Relaxed point defects in TiO3Tl2 (Pnma)

Each is one defect in a periodic cell, named by the atoms that it adds and removes. Nearby atoms may have rearranged, and its site needn't be the most stable one. Unless it was free, the lattice is the bulk crystal's, which may come from another functional.

Ti in place of one O atom (O35Ti13Tl24, charge +6), loosely relaxed in r2SCAN:
72
Lattice="0 0 -9.7431 0 -11.3826 0 -12.5593 0 0" pbc="T T T"
Ti -11.517 -10.429 -9.655
O -11.711 -4.731 -9.556
Ti -11.379 -6.649 -9.4
Ti -11.381 -2.817 -9.414
O -11.921 -8.681 -9.086
O -11.94 -0.789 -9.073
O -2.548 -8.674 -9.026
O -2.551 -0.81 -9.017
O -2.363 -4.725 -8.676
Tl -4.978 -8.482 -8.534
Tl -4.976 -1.009 -8.518
Tl -4.956 -4.735 -8.346
O -10.786 -6.66 -7.663
O -10.784 -2.805 -7.679
Tl -7.715 -10.445 -7.542
Tl -8.311 -6.73 -7.526
Tl -8.314 -2.737 -7.51
Tl -2.084 -10.42 -7.23
Tl -1.972 -6.708 -7.194
Tl -1.97 -2.763 -7.198
O -4.466 -10.435 -6.901
O -4.307 -6.707 -6.847
O -4.288 -2.785 -6.827
Tl -11.799 -8.42 -6.533
Tl -11.833 -1.064 -6.549
O -8.751 -4.734 -6.167
Tl -11.255 -4.732 -6.116
O -9.192 -9.099 -5.358
O -9.171 -0.46 -5.383
Ti -4.951 -10.435 -5.17
Ti -5.057 -6.629 -5.2
O -5.651 -4.753 -5.163
Ti -5.052 -2.873 -5.184
O -6.983 -10.444 -4.984
O -7.199 -6.734 -4.972
Ti -10.181 -10.485 -4.918
O -5.484 -8.54 -4.864
O -7.178 -2.768 -4.946
O -5.466 -0.956 -4.86
Ti -7.576 -4.751 -4.784
Ti -7.392 -8.566 -4.535
Ti -7.37 -0.934 -4.525
O -3.589 -10.428 -4.016
O -3.812 -6.524 -3.939
O -3.824 -2.981 -3.909
Tl -1.206 -10.436 -3.616
Tl -1.323 -6.536 -3.613
Tl -1.329 -2.945 -3.602
O -8.257 -4.756 -3.117
O -7.85 -8.592 -2.841
O -7.831 -0.892 -2.83
Tl -10.393 -8.532 -2.563
Tl -10.662 -4.741 -2.608
Tl -10.35 -0.923 -2.553
Tl -4.275 -8.537 -2.307
Tl -4.282 -0.944 -2.294
Tl -4.36 -4.761 -2.224
O -1.852 -8.439 -2.129
O -1.862 -1.031 -2.125
O -1.94 -4.743 -1.895
Tl -7.496 -6.506 -1.366
Tl -7.492 -2.99 -1.369
Tl -7.349 -10.421 -1.179
O -10.149 -2.532 -0.955
O -10.08 -10.44 -0.933
O -0.539 -10.428 -0.864
O -10.141 -6.911 -0.932
Ti -1.23 -8.53 -0.45
Ti -1.235 -0.94 -0.447
O -0.66 -6.68 -0.26
Ti -1.17 -4.736 -0.293
O -0.658 -2.789 -0.275

Ti in place of one O atom (O35Ti13Tl24, charge -2), loosely relaxed in r2SCAN:
72
Lattice="0 0 -9.7431 0 -11.3826 0 -12.5593 0 0" pbc="T T T"
O -0.693 -6.597 -9.653
O -0.664 -2.751 -9.669
Ti -11.267 -10.371 -9.603
Ti -11.27 -2.843 -9.57
Ti -11.222 -6.615 -9.487
O -2.576 -0.887 -8.785
O -2.365 -8.541 -8.49
O -2.355 -4.675 -8.466
Tl -5.004 -0.973 -8.36
Tl -4.867 -8.47 -8.326
Tl -4.836 -4.724 -8.272
O -10.251 -10.222 -8.152
O -10.597 -2.827 -7.93
O -10.579 -6.553 -7.808
Tl -8.172 -6.636 -7.468
Tl -8.178 -2.798 -7.52
Tl -7.985 -10.475 -7.372
Tl -1.999 -10.447 -6.937
Tl -1.8 -6.592 -6.87
Tl -1.89 -2.74 -6.942
O -4.427 -10.428 -6.831
O -4.32 -2.826 -6.763
Tl -11.788 -0.709 -6.849
O -4.267 -6.612 -6.724
Tl -11.203 -8.647 -6.284
Tl -11.219 -4.602 -6.22
O -8.729 -8.531 -5.867
O -8.732 -4.639 -5.777
O -8.618 -1.057 -5.833
O -5.629 -0.952 -5.181
Ti -5.115 -10.438 -5.147
O -5.574 -8.536 -5.11
Ti -5.066 -6.635 -5.1
O -5.565 -4.719 -5.119
Ti -5.055 -2.824 -5.092
O -7.005 -6.626 -4.58
O -7.024 -10.445 -4.483
Ti -7.527 -8.529 -4.529
Ti -7.48 -4.727 -4.497
Ti -7.51 -0.959 -4.486
O -6.933 -2.828 -4.279
O -3.839 -10.463 -3.892
Tl -11.502 -0.964 -3.942
O -3.86 -6.654 -3.767
Tl -1.16 -3.24 -3.751
O -3.799 -2.786 -3.834
Tl -1.338 -10.33 -3.405
Tl -1.298 -6.662 -3.379
O -8.322 -8.488 -2.931
Tl -10.746 -9.055 -2.843
O -8.18 -4.806 -2.828
O -8.454 -0.934 -2.836
Tl -10.561 -4.975 -2.714
Tl -4.465 -8.599 -2.186
Tl -4.329 -4.728 -2.188
Tl -4.294 -0.938 -2.186
O -1.925 -0.9 -1.855
O -2.046 -8.463 -1.68
O -1.975 -4.751 -1.669
Ti -9.927 -0.98 -1.717
Tl -7.281 -2.997 -1.393
Tl -7.516 -6.804 -1.29
O -9.838 -2.753 -1.037
O -9.89 -6.55 -0.917
Tl -8.181 -10.119 -0.825
O -11.499 -0.894 -0.416
Ti -1.228 -0.895 -0.222
Ti -1.188 -8.496 -0.114
Ti -1.169 -4.702 -0.091
O -0.687 -10.42 -0.027
O -11.701 -8.495 -0.045
O -11.703 -4.689 -0.037

Ti in place of one O atom (O35Ti13Tl24, charge +3, atomic moments summing to 0.6 μB), loosely relaxed in r2SCAN:
72
Lattice="0 0 -9.7431 0 -11.3826 0 -12.5593 0 0" pbc="T T T"
O -11.681 -4.745 -9.622
Ti -11.436 -10.45 -9.505
Ti -11.276 -6.673 -9.383
Ti -11.347 -2.898 -9.438
O -11.753 -8.636 -9.252
O -2.483 -0.893 -8.79
O -2.489 -8.573 -8.708
O -2.447 -4.817 -8.714
Tl -5.033 -8.542 -8.298
Tl -4.977 -4.724 -8.327
Tl -5.032 -0.945 -8.307
O -10.868 -2.681 -7.753
O -10.578 -6.563 -7.71
Tl -8.326 -10.457 -7.287
Tl -8.139 -6.561 -7.259
Tl -8.311 -2.765 -7.3
Tl -1.952 -2.801 -7.085
Tl -2.04 -10.44 -7.038
Tl -1.962 -6.644 -7.03
Tl -11.591 -0.402 -6.911
O -4.388 -10.443 -6.769
O -4.38 -6.637 -6.809
O -4.379 -2.818 -6.788
Tl -11.265 -8.399 -6.204
Tl -11.308 -4.656 -6.133
O -8.763 -8.625 -5.655
O -8.782 -4.607 -5.612
O -8.737 -0.921 -5.532
O -5.7 -0.941 -5.19
Ti -5.089 -10.438 -5.082
O -5.612 -8.554 -5.126
Ti -5.096 -6.625 -5.145
O -5.621 -4.707 -5.134
Ti -5.081 -2.829 -5.113
O -7.014 -6.631 -4.502
Ti -7.473 -8.528 -4.408
Ti -7.482 -4.722 -4.386
Ti -7.469 -0.944 -4.304
O -6.942 -10.449 -4.169
O -6.947 -2.812 -4.164
Tl -11.05 -0.719 -4.083
O -3.808 -6.624 -3.894
O -3.782 -2.813 -3.887
O -3.805 -10.457 -3.844
Tl -1.281 -6.651 -3.45
Tl -1.315 -2.878 -3.52
Tl -1.365 -10.405 -3.403
O -8.169 -8.463 -2.719
O -8.148 -4.833 -2.686
Tl -10.52 -8.598 -2.635
Tl -10.544 -4.806 -2.589
O -8.419 -0.934 -2.575
Tl -4.352 -8.461 -2.215
Tl -4.296 -4.765 -2.223
Tl -4.39 -0.974 -2.212
O -1.967 -8.494 -1.867
O -1.875 -4.739 -1.89
O -2.01 -1.051 -1.945
Ti -9.9 -0.976 -1.48
Tl -7.182 -10.236 -1.284
Tl -7.174 -3.063 -1.262
Tl -7.571 -6.667 -1.135
O -10.092 -6.793 -0.967
O -9.774 -2.684 -0.755
O -9.81 -10.646 -0.658
O -11.666 -0.998 -0.374
O -0.717 -10.464 -0.299
Ti -1.252 -0.993 -0.331
Ti -1.235 -8.538 -0.212
Ti -1.184 -4.779 -0.226
O -0.639 -6.682 -0.138
O -0.718 -2.853 -0.008

Ti in place of one O atom (O35Ti13Tl24, charge +1, atomic moments summing to 0.6 μB), loosely relaxed in r2SCAN:
72
Lattice="0 0 -9.7431 0 -11.3826 0 -12.5593 0 0" pbc="T T T"
O -11.685 -4.72 -9.684
Ti -11.262 -2.867 -9.574
Ti -11.326 -10.405 -9.537
Ti -11.24 -6.642 -9.476
O -2.594 -0.964 -8.779
O -2.455 -8.5 -8.693
O -2.442 -4.714 -8.728
Tl -5.005 -8.484 -8.372
Tl -5.05 -0.957 -8.372
Tl -4.992 -4.738 -8.33
O -10.508 -10.43 -7.965
O -10.605 -2.791 -7.921
O -10.616 -6.655 -7.78
Tl -8.149 -10.541 -7.283
Tl -8.188 -6.622 -7.327
Tl -8.214 -2.752 -7.325
Tl -1.919 -6.606 -7.08
Tl -2.084 -10.35 -7.026
Tl -2.052 -2.884 -7.028
Tl -12.041 -0.886 -7.018
O -4.474 -10.427 -6.847
O -4.344 -6.606 -6.793
O -4.433 -2.835 -6.801
Tl -11.246 -4.667 -6.267
Tl -11.222 -8.612 -6.196
O -8.751 -8.606 -5.732
O -8.749 -4.604 -5.671
O -8.701 -0.999 -5.533
O -5.649 -0.948 -5.152
Ti -5.101 -10.427 -5.136
O -5.583 -8.532 -5.111
Ti -5.071 -6.623 -5.134
O -5.584 -4.709 -5.108
Ti -5.063 -2.826 -5.086
O -7.01 -6.624 -4.558
Ti -7.488 -8.528 -4.452
Ti -7.462 -4.722 -4.428
O -6.968 -10.435 -4.336
Ti -7.439 -0.943 -4.303
O -6.9 -2.82 -4.154
Tl -10.965 -0.777 -4.237
O -3.783 -10.45 -3.927
O -3.815 -6.625 -3.851
O -3.724 -2.804 -3.908
Tl -1.27 -6.66 -3.468
Tl -1.299 -10.423 -3.425
Tl -1.218 -2.796 -3.427
O -8.186 -8.46 -2.783
Tl -10.55 -4.895 -2.721
O -8.136 -4.844 -2.742
Tl -10.614 -8.703 -2.645
O -8.251 -0.871 -2.555
Tl -4.398 -8.553 -2.226
Tl -4.254 -4.731 -2.225
Tl -4.365 -0.912 -2.224
O -1.925 -8.535 -1.864
O -1.834 -4.705 -1.9
O -1.968 -0.934 -1.873
Ti -9.914 -1.028 -1.705
Tl -7.223 -3.059 -1.296
Tl -7.505 -6.669 -1.209
O -9.862 -2.823 -1.07
Tl -7.766 -10.159 -1.006
O -9.944 -6.641 -0.959
O -11.464 -0.884 -0.489
Ti -1.189 -8.521 -0.226
Ti -1.152 -4.725 -0.232
Ti -1.271 -0.936 -0.216
O -0.682 -6.626 -0.093
O -0.653 -2.78 -0.066
O -0.722 -10.459 -0.04
O -11.692 -8.55 -0.006

Ti in place of one O atom (O35Ti13Tl24, charge +5, atomic moments summing to 0.7 μB), loosely relaxed in r2SCAN:
72
Lattice="0 0 -9.7431 0 -11.3826 0 -12.5593 0 0" pbc="T T T"
Ti -11.433 -10.432 -9.564
O -11.633 -4.719 -9.558
Ti -11.361 -2.882 -9.425
Ti -11.27 -6.676 -9.324
O -11.682 -8.661 -9.237
O -2.641 -0.928 -8.972
O -2.501 -8.553 -8.693
O -2.415 -4.765 -8.669
Tl -5.031 -8.47 -8.35
Tl -4.975 -4.663 -8.35
Tl -5.099 -0.929 -8.345
O -11.037 -2.551 -7.734
O -10.611 -6.583 -7.639
Tl -8.022 -10.401 -7.352
Tl -8.289 -2.848 -7.426
Tl -8.158 -6.503 -7.244
Tl -2.084 -10.509 -7.11
Tl -2.02 -2.727 -7.112
Tl -2.029 -6.641 -6.975
O -4.436 -10.37 -6.809
O -4.44 -6.567 -6.81
O -4.418 -2.769 -6.782
Tl -11.489 -0.418 -6.613
Tl -11.538 -4.756 -6.255
Tl -11.225 -8.375 -6.061
O -8.775 -8.594 -5.737
O -8.672 -0.946 -5.69
O -8.945 -4.37 -5.432
Ti -5.16 -6.549 -5.15
O -5.73 -0.872 -5.207
Ti -5.114 -10.36 -5.115
O -5.681 -8.48 -5.137
O -5.712 -4.63 -5.132
Ti -5.124 -2.768 -5.104
O -7.128 -6.55 -4.568
Ti -7.532 -8.454 -4.444
Tl -10.351 -2.375 -4.374
Ti -7.495 -0.855 -4.364
Ti -7.54 -4.638 -4.338
O -6.993 -10.388 -4.182
O -6.993 -2.712 -4.082
O -3.809 -10.377 -3.914
O -3.858 -6.567 -3.913
O -3.826 -2.777 -3.891
Tl -1.325 -10.404 -3.555
Tl -1.368 -2.93 -3.572
Tl -1.302 -6.661 -3.43
O -8.221 -8.397 -2.746
O -8.764 -0.863 -2.748
O -8.136 -4.784 -2.617
Tl -10.5 -8.76 -2.467
Tl -10.54 -5.054 -2.515
Tl -4.383 -0.89 -2.256
Tl -4.291 -8.452 -2.242
Tl -4.294 -4.742 -2.214
O -2.004 -1.002 -2.063
O -1.91 -8.526 -1.831
O -1.888 -4.773 -1.833
Tl -7.068 -10.163 -1.401
Tl -7.041 -3.014 -1.317
Ti -9.794 -0.973 -1.242
Tl -7.511 -6.65 -1.119
O -10.073 -6.827 -0.897
O -11.619 -0.956 -0.74
O -9.616 -2.6 -0.475
Ti -1.336 -0.993 -0.423
O -9.586 -10.862 -0.165
O -0.721 -10.516 -0.166
Ti -1.227 -8.54 -0.174
Ti -1.173 -4.765 -0.192
O -0.607 -6.68 -0.077
O -0.686 -2.797 -0.044

Ti in place of one O atom (O35Ti13Tl24, charge -1, atomic moments summing to 0.5 μB), loosely relaxed in r2SCAN:
72
Lattice="0 0 -9.7431 0 -11.3826 0 -12.5593 0 0" pbc="T T T"
O -11.705 -8.505 -9.742
O -0.7 -6.604 -9.728
O -11.706 -4.705 -9.706
Ti -11.25 -10.4 -9.629
Ti -11.265 -2.858 -9.576
Ti -11.23 -6.635 -9.418
O -2.563 -0.892 -8.81
O -2.428 -8.544 -8.658
O -2.407 -4.678 -8.582
Tl -4.967 -8.485 -8.359
Tl -5.036 -0.956 -8.386
Tl -4.923 -4.735 -8.299
O -10.378 -10.352 -8.071
O -10.588 -2.796 -7.932
O -10.67 -6.607 -7.707
Tl -8.246 -6.635 -7.415
Tl -8.202 -2.748 -7.386
Tl -8.092 -10.545 -7.302
Tl -2.057 -10.382 -7.02
Tl -1.852 -6.634 -7.013
Tl -1.989 -2.789 -6.975
Tl -11.965 -0.797 -7.02
O -4.474 -10.437 -6.84
O -4.307 -6.62 -6.766
O -4.39 -2.82 -6.794
Tl -11.228 -8.7 -6.194
Tl -11.252 -4.566 -6.167
O -8.739 -8.586 -5.817
O -8.756 -4.615 -5.724
O -8.693 -1.031 -5.602
Ti -5.112 -10.435 -5.134
O -5.571 -8.538 -5.091
Ti -5.076 -6.633 -5.128
O -5.584 -4.718 -5.137
Ti -5.067 -2.833 -5.095
O -5.638 -0.956 -5.139
O -7.017 -6.629 -4.604
Ti -7.516 -8.533 -4.494
Ti -7.481 -4.732 -4.469
O -6.995 -10.44 -4.397
Ti -7.467 -0.951 -4.343
Tl -11.046 -0.757 -4.257
O -6.917 -2.837 -4.206
O -3.805 -10.465 -3.911
O -3.764 -2.818 -3.885
O -3.852 -6.624 -3.811
Tl -1.275 -10.388 -3.427
Tl -1.273 -6.615 -3.444
Tl -1.146 -2.885 -3.448
O -8.283 -8.456 -2.879
Tl -10.708 -8.898 -2.784
O -8.152 -4.853 -2.79
Tl -10.537 -5.055 -2.659
O -8.279 -0.921 -2.619
Tl -4.385 -8.573 -2.215
Tl -4.296 -4.73 -2.207
Tl -4.311 -0.938 -2.221
O -1.902 -0.952 -1.901
O -1.923 -8.465 -1.841
O -1.903 -4.727 -1.782
Ti -9.931 -1.024 -1.753
Tl -7.277 -3.068 -1.315
Tl -7.466 -6.764 -1.245
O -9.839 -2.789 -1.042
Tl -8.167 -10.09 -0.836
O -9.831 -6.556 -0.765
O -11.522 -0.911 -0.552
Ti -1.169 -8.504 -0.208
Ti -1.165 -4.715 -0.15
Ti -1.21 -0.905 -0.237
O -0.68 -10.426 -0.122
O -0.661 -2.771 -0.01

Ti in place of one O atom (O35Ti13Tl24, charge -3, atomic moments summing to 0.5 μB), loosely relaxed in r2SCAN:
72
Lattice="0 0 -9.7431 0 -11.3826 0 -12.5593 0 0" pbc="T T T"
O -0.649 -10.393 -9.718
O -0.668 -2.729 -9.681
Ti -11.228 -10.338 -9.623
O -0.705 -6.564 -9.57
Ti -11.273 -2.835 -9.594
Ti -11.227 -6.583 -9.462
O -2.538 -0.866 -8.73
O -2.384 -4.626 -8.488
O -2.309 -8.54 -8.38
Tl -4.792 -8.494 -8.315
Tl -4.836 -4.721 -8.271
Tl -4.966 -0.962 -8.333
O -10.223 -10.185 -8.167
O -10.571 -2.874 -7.97
O -10.623 -6.515 -7.771
Tl -8.158 -2.82 -7.562
Tl -8.205 -6.639 -7.505
Tl -7.951 -10.475 -7.419
Tl -1.849 -2.695 -6.972
Tl -1.914 -10.461 -6.865
O -4.368 -10.437 -6.814
Tl -1.772 -6.539 -6.842
O -4.288 -2.835 -6.761
O -4.255 -6.618 -6.73
Tl -11.664 -0.726 -6.745
Tl -11.202 -8.663 -6.272
Tl -11.205 -4.549 -6.184
O -8.736 -8.533 -5.907
O -8.626 -1.071 -5.893
O -8.732 -4.64 -5.796
Ti -5.13 -10.459 -5.158
O -5.654 -0.969 -5.243
O -5.571 -8.551 -5.122
Ti -5.063 -6.648 -5.111
O -5.556 -4.726 -5.133
Ti -5.053 -2.83 -5.105
Ti -7.533 -8.535 -4.565
O -7.005 -6.634 -4.638
O -7.047 -10.46 -4.52
Ti -7.477 -4.736 -4.521
Ti -7.531 -0.974 -4.532
O -6.938 -2.837 -4.313
O -3.907 -10.523 -3.863
O -3.874 -6.658 -3.764
Tl -1.212 -3.327 -3.828
O -3.816 -2.784 -3.829
Tl -11.746 -1 -3.806
Tl -1.367 -10.206 -3.543
Tl -1.289 -6.75 -3.357
O -8.324 -8.471 -2.977
Tl -10.759 -9.168 -2.856
O -8.161 -4.825 -2.853
O -8.475 -0.966 -2.891
Tl -10.548 -5.03 -2.703
Tl -4.479 -8.617 -2.177
Tl -4.337 -4.75 -2.18
Tl -4.312 -0.949 -2.169
O -1.979 -0.809 -1.797
O -1.986 -4.768 -1.674
Ti -9.933 -0.994 -1.747
O -2.103 -8.391 -1.559
Tl -7.295 -3.002 -1.416
Tl -7.501 -6.861 -1.271
O -9.86 -2.769 -1.085
Tl -8.207 -10.122 -0.832
O -9.843 -6.505 -0.837
O -11.474 -0.88 -0.384
Ti -1.22 -0.853 -0.212
O -11.721 -4.677 -0.094
Ti -1.185 -4.68 -0.1
O -11.694 -8.45 -0.047
Ti -1.177 -8.465 -0.046

Ti in place of one Tl atom (O36Ti13Tl23, charge +3), loosely relaxed in r2SCAN:
72
Lattice="0 0 -9.7431 0 -11.3826 0 -12.5593 0 0" pbc="T T T"
O -0.725 -10.357 -9.708
O -0.725 -6.718 -9.713
O -11.655 -4.821 -9.701
O -11.653 -0.869 -9.705
Ti -11.262 -2.845 -9.556
Ti -11.366 -10.415 -9.468
Ti -11.366 -6.659 -9.47
O -2.668 -8.538 -8.919
O -2.442 -4.716 -8.709
O -2.443 -0.978 -8.708
Tl -5.117 -8.538 -8.361
Tl -4.976 -4.748 -8.391
Tl -4.975 -0.943 -8.39
O -10.569 -2.845 -7.896
O -10.941 -10.221 -7.788
O -10.945 -6.858 -7.79
Tl -8.286 -10.471 -7.551
Tl -8.285 -6.61 -7.553
Tl -8.136 -2.845 -7.359
Tl -2.025 -10.352 -7.12
Tl -2.026 -6.725 -7.121
Tl -1.996 -2.847 -7.037
O -4.446 -10.433 -6.843
O -4.447 -6.639 -6.845
O -4.426 -2.844 -6.839
Tl -11.292 -4.702 -6.269
Tl -11.295 -0.991 -6.266
Tl -11.208 -8.538 -5.886
O -8.67 -8.541 -5.929
O -8.817 -4.849 -5.75
O -8.823 -0.843 -5.74
O -5.744 -8.537 -5.257
Ti -5.13 -10.412 -5.167
Ti -5.13 -6.66 -5.168
Ti -5.132 -2.844 -5.181
O -5.652 -4.771 -5.145
O -5.653 -0.919 -5.146
O -7.077 -2.846 -4.616
Ti -7.606 -8.538 -4.523
Ti -7.531 -4.753 -4.505
Ti -7.531 -0.94 -4.501
O -7.034 -10.385 -4.283
O -7.035 -6.689 -4.287
O -3.823 -10.386 -3.945
O -3.824 -6.687 -3.946
O -3.83 -2.844 -3.929
Tl -1.341 -10.434 -3.573
Tl -1.342 -6.641 -3.572
Tl -1.3 -2.844 -3.435
O -8.849 -8.538 -2.97
O -8.181 -4.671 -2.796
O -8.175 -1.021 -2.789
Tl -10.559 -4.806 -2.673
Tl -10.553 -0.878 -2.671
Tl -4.388 -8.535 -2.289
Tl -4.304 -4.724 -2.287
Tl -4.304 -0.966 -2.286
O -2.006 -8.539 -2.009
O -1.884 -4.785 -1.871
O -1.884 -0.903 -1.869
Tl -7.151 -10.607 -1.471
Ti -9.945 -8.537 -1.516
Tl -7.155 -6.466 -1.48
O -10.104 -2.846 -1.188
Tl -7.587 -2.848 -1.247
O -11.706 -8.538 -0.736
O -9.656 -10.103 -0.631
O -9.66 -6.967 -0.636
Ti -1.343 -8.538 -0.361
Ti -1.183 -4.753 -0.222
Ti -1.183 -0.938 -0.221
O -0.642 -2.845 -0.121

Ti in place of one Tl atom (O36Ti13Tl23, charge +2, atomic moments summing to 0.7 μB), loosely relaxed in r2SCAN:
72
Lattice="0 0 -9.7431 0 -11.3826 0 -12.5593 0 0" pbc="T T T"
O -11.741 -4.77 -9.611
O -11.74 -0.921 -9.619
Ti -11.296 -2.845 -9.49
Ti -11.372 -10.443 -9.448
Ti -11.373 -6.631 -9.449
O -2.557 -8.538 -8.845
O -2.464 -4.722 -8.713
O -2.464 -0.973 -8.711
Tl -5.047 -8.539 -8.354
Tl -4.984 -4.75 -8.375
Tl -4.984 -0.942 -8.375
O -10.804 -10.288 -7.775
O -10.806 -6.79 -7.775
O -10.594 -2.843 -7.821
Tl -8.277 -10.456 -7.546
Tl -8.278 -6.625 -7.546
Tl -8.165 -2.844 -7.39
Tl -1.988 -10.385 -7.118
Tl -1.991 -6.692 -7.118
Tl -1.979 -2.849 -7.059
O -4.402 -10.432 -6.834
O -4.405 -6.641 -6.836
O -4.407 -2.845 -6.844
Tl -11.292 -4.726 -6.252
Tl -11.295 -0.965 -6.248
Tl -11.176 -8.538 -5.945
O -8.643 -8.54 -5.897
O -8.782 -4.855 -5.787
O -8.787 -0.836 -5.778
O -5.714 -8.536 -5.265
Ti -5.107 -10.413 -5.161
Ti -5.107 -6.658 -5.161
O -5.636 -4.772 -5.165
Ti -5.123 -2.844 -5.185
O -5.638 -0.918 -5.166
O -7.064 -2.845 -4.62
Ti -7.552 -8.537 -4.513
Ti -7.522 -4.756 -4.519
Ti -7.522 -0.935 -4.515
O -6.999 -10.39 -4.288
O -7 -6.683 -4.29
O -3.808 -10.385 -3.937
O -3.806 -6.685 -3.939
O -3.844 -2.844 -3.921
Tl -1.295 -10.451 -3.542
Tl -1.292 -6.626 -3.54
Tl -1.303 -2.845 -3.456
O -8.691 -8.537 -2.923
O -8.211 -4.665 -2.828
O -8.205 -1.026 -2.822
Tl -10.609 -4.76 -2.661
Tl -10.606 -0.931 -2.662
Tl -4.34 -8.534 -2.258
Tl -4.328 -4.736 -2.285
Tl -4.328 -0.952 -2.285
O -1.932 -8.539 -1.989
O -1.923 -4.776 -1.905
O -1.925 -0.915 -1.904
Ti -9.989 -8.537 -1.6
Tl -7.28 -10.565 -1.475
Tl -7.283 -6.505 -1.481
Tl -7.593 -2.848 -1.272
O -10.084 -2.846 -1.067
O -9.922 -10.314 -0.919
O -9.923 -6.759 -0.92
O -11.667 -8.538 -0.31
Ti -1.257 -8.538 -0.331
Ti -1.213 -4.74 -0.246
O -0.695 -2.846 -0.176
Ti -1.213 -0.953 -0.245
O -0.742 -10.406 -0.051
O -0.742 -6.669 -0.055

Tl in place of one O atom (O35Ti12Tl25, charge +1), loosely relaxed in r2SCAN:
72
Lattice="0 0 -9.7431 0 -11.3826 0 -12.5593 0 0" pbc="T T T"
Ti -11.44 -10.35 -9.472
Ti -11.327 -6.643 -9.418
O -11.847 -4.74 -9.266
Ti -11.341 -2.813 -9.309
O -11.863 -0.858 -9.259
O -11.914 -8.521 -9.221
O -2.484 -8.506 -8.85
O -2.422 -4.747 -8.766
O -2.458 -0.869 -8.828
Tl -5.031 -8.521 -8.374
Tl -4.94 -4.696 -8.415
Tl -5.004 -0.859 -8.365
O -10.471 -6.671 -7.802
Tl -8.386 -10.368 -7.67
O -10.593 -2.79 -7.656
Tl -8.167 -2.834 -7.712
Tl -8.081 -6.572 -7.516
Tl -1.914 -10.372 -7.169
Tl -1.949 -6.67 -7.149
Tl -1.922 -2.767 -7.135
O -4.25 -10.366 -6.853
O -4.306 -6.6 -6.891
O -4.323 -2.784 -6.903
Tl -11.378 -0.355 -6.605
Tl -11.501 -4.98 -6.457
Tl -11.158 -8.523 -6.308
O -8.624 -0.892 -5.977
O -8.668 -8.55 -5.939
O -8.694 -4.628 -5.919
O -5.569 -8.489 -5.256
O -5.572 -4.685 -5.261
O -5.554 -0.88 -5.264
Ti -5.03 -10.373 -5.198
Ti -5.061 -6.584 -5.231
Ti -5.054 -2.787 -5.232
Tl -10.208 -2.638 -4.917
Ti -7.477 -8.496 -4.61
O -6.991 -6.59 -4.596
Ti -7.478 -4.692 -4.605
Ti -7.455 -0.861 -4.616
O -6.964 -2.776 -4.526
O -6.925 -10.378 -4.442
O -3.793 -2.792 -3.965
O -3.809 -10.378 -3.904
O -3.83 -6.579 -3.938
Tl -1.308 -10.392 -3.501
Tl -1.319 -6.579 -3.508
Tl -1.302 -2.821 -3.514
O -8.291 -8.456 -2.972
O -8.298 -4.702 -2.97
O -8.373 -0.912 -3.031
Tl -10.662 -8.484 -2.699
Tl -10.717 -4.741 -2.475
Tl -10.756 -0.816 -2.403
Tl -4.389 -8.465 -2.287
Tl -4.367 -4.682 -2.31
Tl -4.362 -0.914 -2.291
O -2.007 -8.453 -2.01
O -1.978 -0.975 -1.991
O -1.972 -4.685 -1.949
Tl -7.553 -10.379 -1.535
Tl -7.58 -6.588 -1.455
Tl -7.569 -2.779 -1.528
O -10.116 -6.668 -0.972
O -10.1 -10.318 -0.87
O -10.1 -2.794 -0.84
O -0.666 -10.388 -0.507
Ti -1.238 -8.48 -0.368
O -0.641 -6.618 -0.412
Ti -1.194 -4.717 -0.308
O -0.653 -2.809 -0.304
Ti -1.213 -0.929 -0.346

Tl in place of one O atom (O35Ti12Tl25, charge +3), loosely relaxed in r2SCAN:
72
Lattice="0 0 -9.7431 0 -11.3826 0 -12.5593 0 0" pbc="T T T"
O -11.945 -8.817 -9.605
O -11.954 -0.668 -9.615
Ti -11.307 -6.627 -9.441
O -11.785 -4.741 -9.434
Ti -11.306 -2.854 -9.448
Ti -10.998 -10.437 -9.324
O -2.446 -4.729 -8.853
O -2.336 -0.811 -8.765
O -2.307 -8.69 -8.7
Tl -4.983 -4.736 -8.558
Tl -5.362 -8.38 -8.182
Tl -5.337 -1.124 -8.203
O -10.652 -6.773 -7.781
O -10.643 -2.706 -7.791
O -10.452 -10.443 -7.626
Tl -8.233 -6.634 -7.382
Tl -8.224 -2.862 -7.374
Tl -8.077 -10.449 -7.325
Tl -1.981 -6.621 -7.079
Tl -1.97 -2.854 -7.104
O -4.362 -10.454 -7.025
O -4.352 -6.545 -6.972
O -4.339 -2.936 -6.953
Tl -1.953 -10.467 -6.907
Tl -11.258 -4.738 -6.257
Tl -11.219 -8.566 -6.081
Tl -11.218 -0.934 -6.078
O -8.741 -8.531 -5.721
O -8.759 -4.752 -5.728
O -8.739 -0.966 -5.709
O -5.566 -8.518 -5.394
O -5.556 -0.975 -5.358
Ti -5.042 -10.437 -5.333
Ti -5.028 -6.612 -5.277
Ti -5.027 -2.88 -5.263
O -5.552 -4.747 -5.225
O -6.875 -10.435 -4.509
Ti -7.427 -8.533 -4.512
O -6.894 -6.643 -4.488
Ti -7.449 -4.749 -4.492
O -6.899 -2.854 -4.485
Ti -7.421 -0.961 -4.502
O -3.746 -10.421 -4.1
O -3.667 -6.653 -4.109
O -3.679 -2.853 -4.077
Tl -1.184 -10.409 -3.595
Tl -1.216 -6.678 -3.521
Tl -1.217 -2.82 -3.537
O -8.088 -8.546 -2.816
O -8.153 -4.751 -2.817
O -8.079 -0.944 -2.806
Tl -10.458 -8.633 -2.577
Tl -4.397 -8.468 -2.575
Tl -10.525 -4.746 -2.635
Tl -4.382 -1.005 -2.57
Tl -10.451 -0.849 -2.579
Tl -4.327 -4.754 -2.408
O -1.903 -4.753 -2.035
O -1.878 -0.672 -1.909
O -1.901 -8.835 -1.847
Tl -7.304 -10.432 -1.352
Tl -7.481 -6.646 -1.294
Tl -7.479 -2.852 -1.296
O -10.054 -6.697 -0.93
O -10.053 -2.79 -0.937
O -9.683 -10.434 -0.741
O -0.669 -6.613 -0.351
Ti -1.205 -4.742 -0.365
O -0.662 -2.872 -0.381
Ti -1.178 -8.374 -0.293
Ti -1.18 -1.114 -0.337
Tl -3.743 -10.412 -0.135
